Relaxed structures from a DFT study of these cases:
- a single Mo adatom on hydroxylated α-Al2O3(0001), with 15.3 bridging OH per nm²
- a 2-atom Mo cluster on hydroxylated α-Al2O3(0001), with 15.3 bridging OH per nm²
- a 3-atom Mo cluster on hydroxylated α-Al2O3(0001), with 15.3 bridging OH per nm²
- a 4-atom Mo cluster on hydroxylated α-Al2O3(0001), with 15.3 bridging OH per nm²
- a 5-atom Mo cluster on hydroxylated α-Al2O3(0001), with 15.3 bridging OH per nm²
- a 6-atom Mo cluster on hydroxylated α-Al2O3(0001), with 15.3 bridging OH per nm²

They can include metastable forms and reference structures, such as a clean host or a free molecule. Learned potentials proposed many of the starting structures, and made any amorphous part.

A slab (Al49H21Mo5O84, net moment 2 μB), relaxed in r2SCAN+rVV10 with the first 35 atoms held:
159
Lattice="12.5758 0 0 -6.2879 10.891 0 0 0 26" pbc="T T F"
Al 0.001 0 2
Al 8.085 1.556 2
Al 3.594 3.112 2
Al -0.897 4.668 2
Al 7.187 6.224 2
Al 2.696 7.78 2
Al -1.796 9.336 2
O 11.002 0.59 2.137
O 1.299 1.069 2.137
O 3.871 1.453 2.137
O 6.511 2.146 2.137
O 9.383 2.625 2.137
O -0.621 3.009 2.137
O 2.019 3.702 2.137
O 4.892 4.181 2.137
O 7.464 4.565 2.137
O -2.472 5.258 2.137
O 0.401 5.737 2.137
O 2.972 6.121 2.137
O 5.612 6.814 2.137
O -4.091 7.293 2.137
O -1.519 7.677 2.137
O 1.121 8.369 2.137
O 3.994 8.848 2.137
O 6.565 9.233 2.137
O -3.37 9.925 2.137
O -0.498 10.404 2.137
O 2.074 10.788 2.137
Al 5.39 1.038 3.002
Al 0.899 2.594 3.002
Al 8.984 4.149 3.002
Al 4.492 5.705 3.002
Al 0.001 7.261 3.002
Al -4.49 8.817 3.002
Al 3.594 10.373 3.002
Al 2.697 0.519 3.282
Al 10.782 2.076 3.276
Al 6.288 3.632 3.28
Al 1.798 5.187 3.283
Al -2.693 6.744 3.283
Al 5.39 8.297 3.282
Al 0.897 9.852 3.281
O 4.274 0.067 4.281
O 6.785 0.563 4.275
O 9.601 0.932 4.275
O -0.212 1.619 4.279
O 2.298 2.114 4.283
O 5.106 2.49 4.282
O 7.866 3.179 4.274
O 10.382 3.669 4.276
O 0.616 4.044 4.277
O 3.378 4.734 4.282
O 5.891 5.226 4.282
O 8.694 5.599 4.281
O -1.112 6.291 4.277
O 1.4 6.782 4.282
O 4.208 7.155 4.281
O 6.97 7.845 4.283
O -3.092 8.338 4.281
O -0.282 8.713 4.28
O 2.48 9.397 4.278
O 4.992 9.893 4.277
O -4.774 10.269 4.28
Al 8.084 1.554 5.128
Al -0.895 4.672 5.149
Al -6.284 10.887 5.143
Al 3.595 3.113 5.158
Al 7.182 6.225 5.159
Al 2.695 7.775 5.158
Al -1.794 9.335 5.158
Al 5.383 1.038 5.616
Al 0.909 2.594 5.61
Al 8.978 4.16 5.604
Al 4.487 5.709 5.617
Al 0.001 7.26 5.62
Al -4.489 8.813 5.618
Al 3.588 10.361 5.6
O 8.342 0.112 6.434
O 9.178 2.517 6.444
O -2.281 5.151 6.445
O 11.2 0.479 6.455
O 1.112 0.968 6.485
O 3.87 1.68 6.47
O 6.694 2.055 6.472
O -0.617 3.22 6.451
O 2.206 3.591 6.47
O 4.703 4.078 6.47
O 7.464 4.77 6.484
O 0.217 5.623 6.468
O 2.97 6.344 6.473
O 5.797 6.696 6.476
O 8.3 7.176 6.467
O -1.518 7.9 6.469
O 1.306 8.26 6.478
O 3.808 8.741 6.466
O 6.563 9.453 6.464
O -3.188 9.813 6.47
O -0.689 10.298 6.462
Al 10.775 2.086 7.311
Al 2.711 0.52 7.413
Al 6.268 3.634 7.392
Al 1.794 5.181 7.412
Al -2.687 6.734 7.397
Al 5.389 8.295 7.41
Al 0.875 9.848 7.406
Al 0.019 -0.001 7.708
Al 8.055 1.549 7.676
Al 3.568 3.131 7.734
Al -0.919 4.68 7.726
Al 7.175 6.246 7.736
Al 2.68 7.792 7.731
Al -1.826 9.347 7.734
H 9.687 0.051 8.392
O 9.64 1.029 8.486
O 10.499 3.526 8.503
O 6.933 0.456 8.57
O 2.441 2.004 8.613
O 5.125 2.667 8.577
H 8.47 3.713 8.602
O 0.612 4.192 8.566
O 3.17 4.651 8.632
O 6.062 5.093 8.609
O 8.714 5.748 8.565
O -1.33 6.191 8.626
O 1.545 6.667 8.613
O 4.215 7.338 8.592
O 6.757 7.763 8.626
O -2.955 8.213 8.603
O -0.292 8.899 8.603
O 2.314 9.359 8.559
O 5.144 9.815 8.594
O -4.753 10.437 8.575
O -2.215 10.876 8.626
H 4.837 0.585 8.663
O -0.444 1.508 8.691
O 7.759 3.048 8.726
H 3.911 5.279 8.666
H -0.577 6.804 8.691
H 7.506 8.379 8.681
H 0.277 2.165 8.769
H 7.183 0.332 9.512
H 2.771 1.744 9.477
H 5.239 2.895 9.5
H 10.531 3.427 9.485
H 0.729 4.364 9.502
H 6.366 4.886 9.495
H 8.914 5.924 9.486
H 1.875 6.389 9.472
H 4.374 7.605 9.499
H -2.611 7.955 9.461
H -0.182 9.21 9.507
H 2.206 9.454 9.52
H 5.365 9.594 9.51
H -4.615 10.628 9.504
Mo 10.696 1.208 10.44
Mo 8.495 2.312 10.93
Mo 8.492 0.308 12.015
Mo 10.414 2.421 12.315
Mo 4.396 10.803 12.444

A slab (Al49H21Mo5O84, net moment 2 μB), relaxed in r2SCAN+rVV10 with the first 35 atoms held:
159
Lattice="12.5758 0 0 -6.2879 10.891 0 0 0 26" pbc="T T F"
Al 0.001 0 2
Al 8.085 1.556 2
Al 3.594 3.112 2
Al -0.897 4.668 2
Al 7.187 6.224 2
Al 2.696 7.78 2
Al -1.796 9.336 2
O 11.002 0.59 2.137
O 1.299 1.069 2.137
O 3.871 1.453 2.137
O 6.511 2.146 2.137
O 9.383 2.625 2.137
O -0.621 3.009 2.137
O 2.019 3.702 2.137
O 4.892 4.181 2.137
O 7.464 4.565 2.137
O -2.472 5.258 2.137
O 0.401 5.737 2.137
O 2.972 6.121 2.137
O 5.612 6.814 2.137
O -4.091 7.293 2.137
O -1.519 7.677 2.137
O 1.121 8.369 2.137
O 3.994 8.848 2.137
O 6.565 9.233 2.137
O -3.37 9.925 2.137
O -0.498 10.404 2.137
O 2.074 10.788 2.137
Al 5.39 1.038 3.002
Al 0.899 2.594 3.002
Al 8.984 4.149 3.002
Al 4.492 5.705 3.002
Al 0.001 7.261 3.002
Al -4.49 8.817 3.002
Al 3.594 10.373 3.002
Al 2.697 0.519 3.282
Al 10.78 2.073 3.277
Al 6.288 3.632 3.281
Al 1.8 5.188 3.279
Al -2.696 6.745 3.28
Al 5.39 8.297 3.283
Al 0.899 9.853 3.283
O 4.276 0.066 4.285
O 6.787 0.558 4.279
O 9.599 0.93 4.278
O -0.214 1.618 4.28
O 2.298 2.112 4.28
O 5.107 2.487 4.282
O 7.865 3.177 4.274
O 10.38 3.673 4.273
O 0.616 4.045 4.271
O 3.38 4.732 4.279
O 5.89 5.228 4.275
O 8.697 5.601 4.279
O -1.114 6.293 4.274
O 1.399 6.782 4.278
O 4.208 7.156 4.279
O 6.97 7.848 4.281
O -3.09 8.339 4.283
O -0.286 8.712 4.286
O 2.48 9.397 4.281
O 4.992 9.895 4.282
O -4.773 10.269 4.284
Al 8.082 1.556 5.141
Al -0.897 4.671 5.121
Al 3.599 3.112 5.154
Al 7.181 6.224 5.156
Al 2.699 7.773 5.158
Al -1.798 9.338 5.163
Al -6.283 10.886 5.154
Al 5.387 1.037 5.622
Al 0.908 2.592 5.603
Al 8.97 4.162 5.605
Al 4.495 5.702 5.617
Al 0.001 7.268 5.611
Al -4.494 8.818 5.619
Al 3.588 10.36 5.611
O 9.185 2.514 6.432
O -0.627 3.223 6.436
O 2.212 3.593 6.448
O 8.356 0.111 6.455
O 11.19 0.479 6.472
O 1.101 0.969 6.487
O 3.868 1.674 6.474
O 6.696 2.033 6.481
O 4.715 4.072 6.472
O 7.453 4.782 6.458
O -2.275 5.17 6.455
O 0.216 5.634 6.456
O 2.973 6.342 6.464
O 5.799 6.698 6.469
O 8.296 7.184 6.461
O -1.515 7.889 6.488
O 1.308 8.252 6.471
O 3.812 8.739 6.472
O 6.562 9.461 6.472
O -3.185 9.813 6.476
O -0.682 10.294 6.476
Al 10.753 2.067 7.315
Al 2.699 0.515 7.415
Al 6.295 3.629 7.418
Al 1.814 5.18 7.393
Al -2.711 6.757 7.394
Al 5.395 8.289 7.404
Al 0.904 9.838 7.402
Al 12.548 0.014 7.735
Al 8.067 1.537 7.709
Al 3.577 3.131 7.721
Al -0.884 4.685 7.657
Al 7.177 6.23 7.732
Al 2.677 7.788 7.737
Al -1.808 9.36 7.744
O 9.627 1.107 8.537
H 0.433 2.147 8.546
O 10.511 3.558 8.508
O 0.627 4.192 8.511
O 8.741 5.777 8.533
O 6.951 0.427 8.621
O 2.415 2.018 8.578
O 5.104 2.664 8.601
O 7.735 3.092 8.565
H 9.586 3.876 8.559
O 3.173 4.65 8.616
O 6.06 5.105 8.625
O 1.53 6.658 8.596
O 4.219 7.319 8.572
O 6.763 7.758 8.62
O -2.95 8.224 8.585
O -0.272 8.868 8.584
O 2.277 9.31 8.628
O 5.133 9.794 8.614
O -4.783 10.457 8.591
O -2.228 10.875 8.639
H 4.796 0.616 8.697
O -0.392 1.621 8.657
H 3.918 5.273 8.656
O -1.269 6.169 8.713
H -0.502 6.781 8.676
H 7.513 8.373 8.658
H 3.034 9.919 8.662
H 7.33 0.159 9.463
H 9.7 1.279 9.498
H 2.633 1.843 9.496
H 5.182 2.967 9.507
H 7.709 3.14 9.531
H 0.742 4.318 9.473
H 6.371 4.953 9.525
H 8.863 5.743 9.501
H 1.814 6.371 9.469
H 4.39 7.52 9.492
H -2.789 7.994 9.503
H -0.104 9.122 9.492
H 5.453 9.548 9.485
H -4.617 10.674 9.509
Mo -1.222 2.845 10.443
Mo -1.404 5.345 10.941
Mo 9.423 4.286 11.951
Mo 10.204 2.19 12.349
Mo -0.338 3.788 12.319

A slab (Al49H21Mo5O84), relaxed in r2SCAN+rVV10 with the first 35 atoms held:
159
Lattice="12.5758 0 0 -6.2879 10.891 0 0 0 26" pbc="T T F"
Al 0.001 0 2
Al 8.085 1.556 2
Al 3.594 3.112 2
Al -0.897 4.668 2
Al 7.187 6.224 2
Al 2.696 7.78 2
Al -1.796 9.336 2
O 11.002 0.59 2.137
O 1.299 1.069 2.137
O 3.871 1.453 2.137
O 6.511 2.146 2.137
O 9.383 2.625 2.137
O -0.621 3.009 2.137
O 2.019 3.702 2.137
O 4.892 4.181 2.137
O 7.464 4.565 2.137
O -2.472 5.258 2.137
O 0.401 5.737 2.137
O 2.972 6.121 2.137
O 5.612 6.814 2.137
O -4.091 7.293 2.137
O -1.519 7.677 2.137
O 1.121 8.369 2.137
O 3.994 8.848 2.137
O 6.565 9.233 2.137
O -3.37 9.925 2.137
O -0.498 10.404 2.137
O 2.074 10.788 2.137
Al 5.39 1.038 3.002
Al 0.899 2.594 3.002
Al 8.984 4.149 3.002
Al 4.492 5.705 3.002
Al 0.001 7.261 3.002
Al -4.49 8.817 3.002
Al 3.594 10.373 3.002
Al 2.697 0.521 3.281
Al 10.779 2.077 3.282
Al 6.291 3.63 3.281
Al 1.796 5.186 3.283
Al -2.693 6.741 3.282
Al 5.391 8.298 3.279
Al 0.898 9.856 3.28
O 4.273 0.067 4.276
O 6.789 0.559 4.274
O 9.598 0.929 4.282
O -0.216 1.623 4.28
O 2.297 2.119 4.278
O 5.105 2.491 4.275
O 7.869 3.179 4.276
O 10.384 3.671 4.278
O 0.613 4.046 4.285
O 3.377 4.736 4.283
O 5.89 5.229 4.277
O 8.701 5.601 4.277
O -1.112 6.287 4.285
O 1.399 6.782 4.282
O 4.207 7.16 4.282
O 6.971 7.845 4.283
O -3.091 8.338 4.278
O -0.282 8.71 4.281
O 2.48 9.396 4.278
O 4.993 9.892 4.278
O -4.776 10.267 4.278
Al 0.001 0.002 5.138
Al 2.693 7.78 5.141
Al -1.795 9.337 5.147
Al 8.08 1.558 5.163
Al 3.595 3.11 5.154
Al -0.9 4.664 5.165
Al 7.193 6.218 5.151
Al 5.393 1.047 5.608
Al 0.895 2.602 5.618
Al 8.982 4.146 5.616
Al 4.492 5.699 5.609
Al -0.006 7.255 5.617
Al -4.487 8.813 5.61
Al 3.593 10.386 5.604
O -0.7 10.296 6.447
O 8.349 0.093 6.453
O 11.207 0.468 6.47
O 1.131 0.968 6.459
O 3.875 1.682 6.46
O 6.703 2.032 6.456
O 9.194 2.512 6.453
O -0.622 3.226 6.48
O 2.205 3.594 6.474
O 4.709 4.075 6.465
O 7.463 4.792 6.461
O -2.285 5.144 6.47
O 0.218 5.632 6.481
O 2.975 6.35 6.468
O 5.793 6.702 6.464
O 8.299 7.186 6.466
O -1.519 7.898 6.472
O 1.302 8.257 6.484
O 3.81 8.762 6.479
O 6.566 9.457 6.469
O -3.188 9.813 6.463
Al 2.724 0.527 7.391
Al 10.755 2.063 7.412
Al 6.303 3.617 7.389
Al 1.797 5.182 7.401
Al -2.692 6.732 7.397
Al 5.399 8.288 7.356
Al 0.85 9.865 7.368
Al 0.041 0.04 7.689
Al 3.581 3.139 7.729
Al -0.922 4.673 7.748
Al 7.163 6.241 7.726
Al 2.686 7.777 7.703
Al -1.831 9.346 7.719
Al 8.104 1.562 7.754
H 2.941 10.033 8.387
O 6.923 0.447 8.56
H 4.851 0.593 8.627
O 9.636 1.092 8.56
O -0.416 1.52 8.641
O 2.456 2.005 8.611
O 5.12 2.658 8.563
O 7.661 3.095 8.618
O 10.506 3.552 8.585
O 0.629 4.218 8.587
O 3.18 4.665 8.627
O 6.029 5.119 8.599
O 8.699 5.774 8.571
O -1.327 6.203 8.638
O 1.579 6.684 8.646
O 4.234 7.393 8.575
O 6.769 7.793 8.604
O -2.955 8.222 8.606
H 7.552 8.372 8.616
O -0.287 8.901 8.598
O 2.292 9.337 8.618
O -4.733 10.443 8.557
O -2.2 10.88 8.615
H 0.307 2.165 8.737
H 8.422 3.697 8.66
H 3.95 5.258 8.658
H -0.581 6.822 8.686
O 5.237 9.851 8.717
H 2.838 1.721 9.446
H 2.008 6.36 9.444
H 5.752 9.364 9.38
H 7.14 0.287 9.495
H 5.313 2.862 9.477
H 10.645 3.252 9.489
H 0.771 4.476 9.498
H 6.382 4.852 9.451
H 8.876 5.989 9.486
H 4.356 7.661 9.495
H -2.593 7.958 9.455
H -0.212 9.293 9.473
H -4.605 10.676 9.477
Mo 10.409 0.257 10.234
Mo 2.539 9.626 10.901
H 1.03 10.705 11.204
Mo 11.131 1.204 12.231
Mo 8.679 0.438 12.546
Mo 4.144 9.998 12.821

A slab (Al49H21Mo5O84), relaxed in PBEsol with the first 35 atoms held:
159
Lattice="12.5758 0 0 -6.2879 10.891 0 0 0 26" pbc="T T F"
Al 0.001 0 2
Al 8.085 1.556 2
Al 3.594 3.112 2
Al -0.897 4.668 2
Al 7.187 6.224 2
Al 2.696 7.78 2
Al -1.796 9.336 2
O 11.002 0.59 2.137
O 1.299 1.069 2.137
O 3.871 1.453 2.137
O 6.511 2.146 2.137
O 9.383 2.625 2.137
O -0.621 3.009 2.137
O 2.019 3.702 2.137
O 4.892 4.181 2.137
O 7.464 4.565 2.137
O -2.472 5.258 2.137
O 0.401 5.737 2.137
O 2.972 6.121 2.137
O 5.612 6.814 2.137
O -4.091 7.293 2.137
O -1.519 7.677 2.137
O 1.121 8.369 2.137
O 3.994 8.848 2.137
O 6.565 9.233 2.137
O -3.37 9.925 2.137
O -0.498 10.404 2.137
O 2.074 10.788 2.137
Al 5.39 1.038 3.002
Al 0.899 2.594 3.002
Al 8.984 4.149 3.002
Al 4.492 5.705 3.002
Al 0.001 7.261 3.002
Al -4.49 8.817 3.002
Al 3.594 10.373 3.002
Al 2.695 0.52 3.292
Al 10.78 2.075 3.295
Al 6.288 3.633 3.294
Al 1.798 5.187 3.293
Al -2.694 6.74 3.292
Al 5.39 8.297 3.293
Al 0.9 9.855 3.291
O 4.273 0.073 4.287
O 6.786 0.56 4.29
O 9.598 0.933 4.29
O -0.214 1.619 4.292
O 2.3 2.108 4.296
O 5.103 2.486 4.294
O 7.869 3.181 4.29
O 10.386 3.669 4.29
O 0.622 4.04 4.29
O 3.374 4.736 4.289
O 5.89 5.223 4.282
O 8.709 5.601 4.291
O -1.114 6.288 4.291
O 1.395 6.781 4.285
O 4.209 7.157 4.284
O 6.972 7.846 4.287
O -3.093 8.339 4.287
O -0.283 8.714 4.285
O 2.476 9.407 4.288
O 4.988 9.892 4.285
O -4.772 10.268 4.293
Al -1.795 9.341 5.142
Al 8.085 1.561 5.166
Al 3.591 3.119 5.175
Al -0.887 4.661 5.169
Al 7.185 6.218 5.168
Al 2.696 7.779 5.166
Al 6.282 10.885 5.163
Al 5.391 1.053 5.623
Al 0.906 2.586 5.627
Al 8.989 4.148 5.627
Al 4.488 5.707 5.626
Al 0.005 7.255 5.619
Al -4.496 8.817 5.621
Al 3.582 10.375 5.623
O 8.35 0.139 6.491
O 11.183 0.467 6.488
O 1.108 0.95 6.501
O 3.873 1.654 6.521
O 6.695 2.051 6.492
O 9.215 2.519 6.482
O -0.611 3.209 6.489
O 2.215 3.574 6.495
O 4.713 4.069 6.47
O 7.476 4.801 6.475
O -2.261 5.128 6.5
O 0.219 5.62 6.483
O 2.967 6.357 6.472
O 5.801 6.697 6.474
O 8.304 7.188 6.476
O -1.53 7.884 6.472
O 1.302 8.272 6.466
O 3.796 8.745 6.476
O 6.552 9.441 6.474
O -3.175 9.824 6.486
O -0.691 10.308 6.48
Al 2.682 0.514 7.409
Al 10.792 2.057 7.428
Al 6.301 3.675 7.429
Al 1.829 5.198 7.42
Al -2.699 6.701 7.373
Al 5.357 8.266 7.399
Al 0.905 9.868 7.404
Al 8.077 1.611 7.747
Al -1.789 9.32 7.701
Al 6.253 10.857 7.748
Al 3.628 3.13 7.767
Al -0.862 4.635 7.764
Al 7.194 6.257 7.77
Al 2.65 7.826 7.761
H -0.296 6.717 8.533
O 6.836 0.538 8.64
O 9.597 1.089 8.605
O 7.693 3.138 8.634
O 3.201 4.672 8.616
O 6.032 5.158 8.612
O 8.751 5.772 8.597
O 1.477 6.704 8.582
O 4.182 7.304 8.584
O 6.736 7.787 8.638
O -2.88 8.17 8.6
H 7.373 8.535 8.604
O -0.245 8.916 8.553
O 2.263 9.38 8.635
O 5.106 9.751 8.625
O -4.741 10.397 8.582
H 4.997 0.383 8.666
O -0.433 1.473 8.683
H 0.416 1.957 8.708
O 2.404 2.03 8.655
O 5.151 2.783 8.673
O -2.01 3.544 8.65
H 8.438 3.784 8.675
O 0.678 4.311 8.656
H 3.966 5.292 8.669
O -1.184 6.252 8.664
H 3.032 9.997 8.661
O -2.179 10.836 8.742
H 5.611 1.951 8.899
H 1.133 3.486 8.905
H -3.54 8.497 9.288
H 7.118 0.199 9.512
H 9.748 1.368 9.519
H 2.716 1.77 9.54
H -1.651 3.316 9.524
H 6.274 4.789 9.477
H 1.64 6.389 9.486
H 4.371 7.515 9.508
H -0.152 9.024 9.544
H 5.465 9.464 9.48
H 8.908 5.98 9.561
H -4.529 10.394 9.551
Mo -1.833 7.423 10.447
Mo -2.197 9.988 11.01
Mo -3.785 8.661 11.984
Mo -2.732 6.672 12.343
Mo -0.992 8.634 12.305

A slab (Al49H21Mo5O84, net moment 2 μB), relaxed in PBEsol with the first 35 atoms held:
159
Lattice="12.5758 0 0 -6.2879 10.891 0 0 0 26" pbc="T T F"
Al 0.001 0 2
Al 8.085 1.556 2
Al 3.594 3.112 2
Al -0.897 4.668 2
Al 7.187 6.224 2
Al 2.696 7.78 2
Al -1.796 9.336 2
O 11.002 0.59 2.137
O 1.299 1.069 2.137
O 3.871 1.453 2.137
O 6.511 2.146 2.137
O 9.383 2.625 2.137
O -0.621 3.009 2.137
O 2.019 3.702 2.137
O 4.892 4.181 2.137
O 7.464 4.565 2.137
O -2.472 5.258 2.137
O 0.401 5.737 2.137
O 2.972 6.121 2.137
O 5.612 6.814 2.137
O -4.091 7.293 2.137
O -1.519 7.677 2.137
O 1.121 8.369 2.137
O 3.994 8.848 2.137
O 6.565 9.233 2.137
O -3.37 9.925 2.137
O -0.498 10.404 2.137
O 2.074 10.788 2.137
Al 5.39 1.038 3.002
Al 0.899 2.594 3.002
Al 8.984 4.149 3.002
Al 4.492 5.705 3.002
Al 0.001 7.261 3.002
Al -4.49 8.817 3.002
Al 3.594 10.373 3.002
Al 2.697 0.519 3.294
Al 10.782 2.076 3.288
Al 6.287 3.632 3.292
Al 1.797 5.188 3.295
Al -2.693 6.744 3.295
Al 5.39 8.297 3.293
Al 0.897 9.852 3.293
O 4.273 0.069 4.291
O 6.783 0.561 4.284
O 9.603 0.932 4.285
O -0.213 1.621 4.288
O 2.297 2.112 4.292
O 5.108 2.49 4.291
O 7.865 3.181 4.283
O 10.381 3.666 4.287
O 0.618 4.043 4.288
O 3.376 4.736 4.292
O 5.89 5.224 4.292
O 8.696 5.599 4.29
O -1.113 6.292 4.287
O 1.398 6.78 4.292
O 4.21 7.155 4.29
O 6.968 7.848 4.292
O -3.093 8.336 4.29
O -0.279 8.712 4.29
O 2.479 9.399 4.288
O 4.99 9.89 4.285
O -4.771 10.268 4.29
Al 8.083 1.555 5.141
Al 3.595 3.114 5.17
Al -0.895 4.671 5.164
Al 7.183 6.225 5.171
Al 2.696 7.776 5.171
Al -1.793 9.334 5.171
Al -6.284 10.886 5.155
Al 5.383 1.038 5.628
Al 0.907 2.594 5.623
Al 8.978 4.16 5.617
Al 4.486 5.71 5.629
Al 0.001 7.26 5.633
Al -4.489 8.812 5.63
Al 3.588 10.362 5.614
O 8.338 0.113 6.451
O 11.204 0.48 6.471
O 1.114 0.968 6.504
O 3.87 1.683 6.487
O 6.692 2.057 6.491
O 9.175 2.515 6.464
O -0.618 3.22 6.473
O 2.204 3.591 6.49
O 4.701 4.079 6.488
O 7.463 4.77 6.502
O -2.281 5.149 6.465
O 0.216 5.622 6.489
O 2.969 6.345 6.49
O 5.798 6.697 6.495
O 8.301 7.175 6.484
O -1.518 7.9 6.487
O 1.308 8.261 6.499
O 3.81 8.74 6.484
O 6.562 9.453 6.481
O -3.187 9.813 6.49
O -0.69 10.298 6.482
Al 10.771 2.083 7.332
Al 2.715 0.52 7.432
Al 6.266 3.637 7.412
Al 1.793 5.181 7.432
Al -2.686 6.734 7.415
Al 5.39 8.294 7.437
Al 0.875 9.849 7.43
Al 0.021 -0.001 7.732
Al 8.049 1.55 7.704
Al 3.565 3.134 7.76
Al -0.924 4.677 7.757
Al 7.175 6.249 7.761
Al 2.679 7.793 7.757
Al -1.826 9.348 7.762
H 9.659 0.005 8.412
O 9.642 1.004 8.507
O 10.482 3.521 8.534
O 6.917 0.456 8.605
O 5.127 2.657 8.604
H 8.495 3.725 8.632
O 0.614 4.168 8.596
O 6.057 5.09 8.644
O 8.717 5.732 8.591
O 1.535 6.664 8.647
O 4.215 7.325 8.625
O -2.961 8.208 8.637
O -0.287 8.883 8.633
O 2.328 9.377 8.582
O 5.135 9.819 8.622
O -4.746 10.42 8.6
H 4.865 0.596 8.675
O -0.439 1.513 8.725
O 2.439 1.999 8.65
O 3.172 4.662 8.664
H 3.923 5.301 8.685
O -1.325 6.2 8.66
H -0.558 6.82 8.705
O 6.762 7.77 8.656
H 7.518 8.402 8.7
O -2.207 10.886 8.657
H 0.28 2.198 8.795
O 7.766 3.054 8.769
H 2.832 1.7 9.487
H 5.24 2.929 9.527
H 10.499 3.379 9.529
H 0.733 4.383 9.533
H 6.423 4.853 9.51
H 8.919 5.945 9.514
H 1.918 6.361 9.487
H 4.372 7.631 9.533
H -2.561 7.918 9.474
H -0.16 9.224 9.537
H -4.618 10.643 9.533
H 7.213 0.336 9.556
H 2.228 9.498 9.559
H 5.338 9.617 9.561
Mo 10.705 1.174 10.423
Mo 8.508 2.271 10.919
Mo 8.515 0.265 11.992
Mo 10.408 2.345 12.329
Mo 4.404 10.768 12.433

A slab (Al49H21Mo5O84, net moment 2 μB), relaxed in rev-vdW-DF2 with the first 35 atoms held:
159
Lattice="12.5758 0 0 -6.2879 10.891 0 0 0 26" pbc="T T F"
Al 0.001 0 2
Al 8.085 1.556 2
Al 3.594 3.112 2
Al -0.897 4.668 2
Al 7.187 6.224 2
Al 2.696 7.78 2
Al -1.796 9.336 2
O 11.002 0.59 2.137
O 1.299 1.069 2.137
O 3.871 1.453 2.137
O 6.511 2.146 2.137
O 9.383 2.625 2.137
O -0.621 3.009 2.137
O 2.019 3.702 2.137
O 4.892 4.181 2.137
O 7.464 4.565 2.137
O -2.472 5.258 2.137
O 0.401 5.737 2.137
O 2.972 6.121 2.137
O 5.612 6.814 2.137
O -4.091 7.293 2.137
O -1.519 7.677 2.137
O 1.121 8.369 2.137
O 3.994 8.848 2.137
O 6.565 9.233 2.137
O -3.37 9.925 2.137
O -0.498 10.404 2.137
O 2.074 10.788 2.137
Al 5.39 1.038 3.002
Al 0.899 2.594 3.002
Al 8.984 4.149 3.002
Al 4.492 5.705 3.002
Al 0.001 7.261 3.002
Al -4.49 8.817 3.002
Al 3.594 10.373 3.002
Al 2.697 0.519 3.302
Al 10.782 2.076 3.296
Al 6.287 3.632 3.3
Al 1.797 5.187 3.303
Al -2.693 6.744 3.302
Al 5.39 8.297 3.301
Al 0.897 9.852 3.301
O 4.273 0.067 4.301
O 6.785 0.56 4.295
O 9.602 0.933 4.294
O -0.214 1.619 4.298
O 2.298 2.112 4.302
O 5.107 2.491 4.301
O 7.864 3.18 4.293
O 10.383 3.667 4.295
O 0.617 4.045 4.297
O 3.375 4.734 4.302
O 5.891 5.224 4.302
O 8.695 5.6 4.3
O -1.114 6.292 4.297
O 1.4 6.78 4.302
O 4.21 7.156 4.3
O 6.968 7.846 4.302
O -3.092 8.336 4.3
O -0.28 8.714 4.3
O 2.478 9.398 4.298
O 4.992 9.89 4.296
O -4.771 10.27 4.3
Al 8.084 1.555 5.156
Al 3.595 3.113 5.185
Al -0.896 4.671 5.177
Al 7.182 6.225 5.186
Al 2.695 7.775 5.185
Al -1.793 9.334 5.186
Al -6.284 10.886 5.17
Al 5.383 1.038 5.645
Al 0.908 2.594 5.639
Al 8.978 4.16 5.633
Al 4.486 5.709 5.646
Al 0 7.26 5.649
Al -4.489 8.813 5.646
Al 3.588 10.361 5.629
O 8.341 0.11 6.474
O 11.2 0.481 6.494
O 1.114 0.969 6.525
O 3.869 1.679 6.509
O 6.693 2.056 6.511
O 9.179 2.516 6.483
O -0.617 3.219 6.491
O 2.204 3.592 6.511
O 4.704 4.078 6.51
O 7.463 4.769 6.523
O -2.282 5.152 6.484
O 0.218 5.623 6.508
O 2.968 6.343 6.512
O 5.796 6.698 6.514
O 8.302 7.177 6.506
O -1.519 7.898 6.509
O 1.305 8.262 6.518
O 3.809 8.741 6.506
O 6.563 9.452 6.502
O -3.189 9.815 6.51
O -0.688 10.298 6.502
Al 10.774 2.085 7.36
Al 6.268 3.634 7.44
Al -2.686 6.734 7.444
Al 2.713 0.52 7.46
Al 1.794 5.181 7.46
Al 5.39 8.295 7.458
Al 0.876 9.849 7.455
Al 8.055 1.551 7.731
Al 0.019 0.001 7.76
Al 3.567 3.132 7.787
Al -0.92 4.681 7.779
Al 7.174 6.247 7.788
Al 2.679 7.792 7.783
Al -1.827 9.348 7.788
H 9.685 0.025 8.456
O 9.643 1.018 8.547
O 6.921 0.458 8.632
O 5.127 2.654 8.636
O 10.485 3.53 8.56
O 0.614 4.176 8.628
O 8.716 5.734 8.623
O 2.326 9.369 8.618
O -4.75 10.423 8.633
H 4.855 0.597 8.721
O 2.431 2.005 8.676
H 8.485 3.727 8.663
O 3.175 4.658 8.695
O 6.049 5.095 8.669
H 3.924 5.293 8.728
O -1.324 6.198 8.689
O 1.533 6.669 8.675
H -0.563 6.819 8.749
O 4.217 7.324 8.651
O 6.763 7.769 8.688
O -2.966 8.214 8.665
H 7.521 8.393 8.741
O -0.29 8.885 8.663
O 5.135 9.817 8.652
O -2.208 10.883 8.688
O -0.436 1.515 8.756
H 0.291 2.185 8.829
O 7.762 3.056 8.788
H 2.78 1.736 9.542
H 1.877 6.387 9.539
H -2.607 7.948 9.527
H 7.187 0.339 9.584
H 5.242 2.895 9.567
H 10.52 3.419 9.551
H 0.728 4.375 9.569
H 6.369 4.882 9.559
H 8.911 5.928 9.552
H 4.377 7.6 9.567
H -0.181 9.206 9.576
H 2.208 9.457 9.591
H 5.361 9.597 9.579
H -4.614 10.628 9.57
Mo 10.701 1.206 10.502
Mo 8.489 2.316 11.008
Mo 8.496 0.293 12.081
Mo 10.422 2.41 12.397
Mo 4.406 10.79 12.512
